Relaxed structures: In0.4375Al0.4375Ga0.125As0.5P0.125Sb0.375/Hg0.25Zn0.5625Cd0.1875S0.375Te0.625 on InP(110)

Each layer is strained to the substrate's lattice, and an alloy is one quasirandom cell.

Bulk In0.4375Al0.4375Ga0.125As0.5P0.125Sb0.375, strained in its (110) plane (7 Al, 8 As, 2 Ga, 7 In, 2 P and 6 Sb atoms), relaxed in r2SCAN+rVV10:
32
Lattice="8.3226 0 0 0 11.77 0 0 0 8.5905" pbc="T T T"
As 2.142 4.57 1.105
In 0.034 6.109 1.093
As 6.186 10.088 1.093
Ga 4.178 11.545 1.115
Sb 6.17 4.447 1.214
Al 4.089 5.999 1.243
As 2.141 10.194 1.218
In 8.304 11.662 1.202
Sb 4.233 1.312 3.248
As 8.303 1.494 3.246
Al 6.334 2.847 3.25
As 4.13 7.423 3.246
Al 2.103 8.816 3.24
In 2.058 3.073 3.282
As 0.016 7.528 3.328
Al 6.207 8.803 3.287
Sb 6.258 4.546 5.228
Al 4.033 5.952 5.217
As 2.153 10.221 5.226
P 2.051 4.665 5.321
Al 0.107 6.063 5.329
P 6.174 10.11 5.335
Al 4.23 11.483 5.336
In 8.26 11.618 5.257
In 2.151 3.194 7.441
As 8.253 7.427 7.397
Ga 6.28 8.863 7.437
Sb 4.103 1.198 7.5
Sb 0.054 1.422 7.509
In 6.166 2.989 7.491
Sb 4.225 7.269 7.511
In 2.038 8.931 7.506

Bulk Hg0.25Zn0.5625Cd0.1875S0.375Te0.625, strained in its (110) plane (3 Cd, 4 Hg, 6 S, 10 Te and 9 Zn atoms), relaxed in r2SCAN+rVV10:
32
Lattice="8.3226 0 0 0 11.77 0 0 0 8.7118" pbc="T T T"
Te 6.24 4.344 1.098
Hg 8.183 11.657 1.103
Hg 0.002 6.152 1.242
S 6.175 10.01 1.156
Te 2.177 10.115 1.206
Zn 4.375 11.486 1.168
S 2.033 4.46 1.287
Cd 4.023 6.015 1.355
Zn 2.111 3.036 3.113
Te 4.153 1.353 3.232
Zn 6.246 2.871 3.23
Zn 6.239 8.783 3.191
S 0.013 7.649 3.313
Te 0.053 1.464 3.364
S 4.142 7.571 3.37
Zn 2.079 8.786 3.421
Te 6.162 4.569 5.169
Zn 4.15 6.17 5.207
Te 2.185 4.489 5.345
S 2.087 10.244 5.262
Zn 0.168 11.562 5.361
Zn 4.024 11.585 5.379
Hg 0.025 6.217 5.518
Te 6.267 10.171 5.453
Hg 6.117 2.94 7.358
Cd 2.003 8.914 7.421
Te 0.056 1.326 7.473
Te 4.24 7.298 7.56
Te 4.076 1.11 7.669
S 8.235 7.522 7.72
Cd 2.15 3.146 7.848
Zn 6.327 8.845 7.795

A superlattice of the two layers (14 Al, 16 As, 6 Cd, 4 Ga, 8 Hg, 14 In, 4 P, 12 S, 12 Sb, 20 Te and 18 Zn atoms), relaxed in r2SCAN:
128
Lattice="8.3226 0 0 0 11.77 0 0 0 34.6046" pbc="T T T"
Sb 6.171 4.513 1.122
As 2.138 4.633 1.117
Al 4.074 6.046 1.224
In 0.047 6.16 1.151
As 6.191 10.135 1.224
As 2.129 10.232 1.232
Ga 4.177 11.531 1.192
In 8.3 11.694 1.215
Sb 4.236 1.424 3.229
As 8.308 1.603 3.196
Al 6.34 2.958 3.202
As 4.136 7.487 3.228
In 2.061 3.187 3.309
Al 2.11 8.887 3.253
As 0.019 7.604 3.365
Al 6.209 8.879 3.365
Sb 6.263 4.625 5.21
Al 4.035 6.024 5.205
As 2.162 10.314 5.219
In 8.266 11.715 5.216
Al 4.236 11.584 5.323
P 2.058 4.742 5.366
Al 0.115 6.133 5.353
P 6.178 10.205 5.379
As 8.264 7.512 7.404
Sb 4.113 1.279 7.502
Sb 0.061 1.507 7.48
In 6.172 3.072 7.473
In 2.166 3.273 7.483
Sb 4.237 7.343 7.495
Ga 6.287 8.944 7.459
In 2.056 9.009 7.484
As 2.149 4.651 9.733
In 0.043 6.192 9.686
As 6.195 10.162 9.702
Ga 4.19 11.62 9.705
Sb 6.178 4.531 9.792
Al 4.095 6.08 9.819
As 2.151 10.274 9.779
In 8.314 11.735 9.755
Sb 4.252 1.391 11.831
As 8.318 1.562 11.802
Al 6.356 2.914 11.815
As 4.129 7.505 11.816
Al 2.113 8.911 11.801
In 2.072 3.14 11.907
As 0.033 7.606 11.923
Al 6.213 8.875 11.89
Sb 6.26 4.62 13.786
Al 4.033 6.014 13.767
As 2.167 10.365 13.752
In 8.247 11.72 13.84
Al 0.12 6.103 13.897
P 6.169 10.198 13.933
P 2.065 4.706 13.975
Al 4.25 11.618 13.956
As 8.258 7.482 15.931
In 2.088 8.901 15.89
Ga 6.248 8.868 15.972
Sb 8.314 1.502 16.095
In 6.129 3.095 16.059
In 2.163 3.172 16.091
Sb 4.241 7.245 16.072
Sb 4.147 1.232 16.193
Hg 0.053 6.226 18.161
S 6.173 9.944 18.186
Hg 8.152 11.669 18.234
Zn 4.385 11.491 18.303
S 2.031 4.364 18.367
Te 2.167 10.111 18.408
Te 6.267 4.381 18.52
Cd 3.987 5.99 18.526
Zn 2.112 2.939 20.214
Zn 6.253 8.683 20.279
Te 4.149 1.251 20.446
S 0.011 7.537 20.422
Zn 6.248 2.742 20.53
Te 0.068 1.363 20.588
S 4.133 7.513 20.56
Zn 2.052 8.692 20.598
Te 2.18 4.422 22.442
Te 6.144 4.474 22.438
Zn 4.15 6.104 22.396
S 2.07 10.144 22.453
Hg 0.009 6.142 22.641
Te 6.267 10.06 22.58
Zn 0.155 11.471 22.579
Zn 4.021 11.463 22.576
Hg 6.11 2.836 24.625
Cd 1.983 8.836 24.63
Te 0.044 1.221 24.694
Te 4.221 7.223 24.754
Te 4.062 1.003 24.853
Cd 2.143 3.058 24.929
S 8.227 7.42 24.875
Zn 6.324 8.743 24.948
Te 6.222 4.271 27.046
S 6.169 9.915 27.032
S 2.033 4.366 27.098
Hg 0.006 6.057 27.116
Te 2.163 10.015 27.141
Zn 4.363 11.383 27.066
Hg 8.174 11.567 27.054
Cd 4.006 5.944 27.262
Zn 2.108 2.963 28.932
Te 4.14 1.264 29.123
Zn 6.228 8.69 29.069
Zn 6.223 2.8 29.172
S 8.317 7.55 29.198
Te 0.047 1.402 29.289
S 4.134 7.487 29.294
Zn 2.056 8.687 29.362
Te 2.183 4.436 31.147
Zn 4.17 6.085 31.13
Te 6.14 4.442 31.162
S 2.067 10.131 31.22
Zn 4.013 11.447 31.236
Te 6.267 10.078 31.328
Zn 0.163 11.48 31.272
Hg 8.314 6.112 31.396
Te 0.051 1.273 33.374
Te 4.089 1.057 33.488
Hg 6.136 2.976 33.528
Te 4.217 7.31 33.496
Cd 2.004 9.029 33.544
Cd 2.166 3.1 33.636
S 8.255 7.518 33.587
Zn 6.338 8.847 33.735
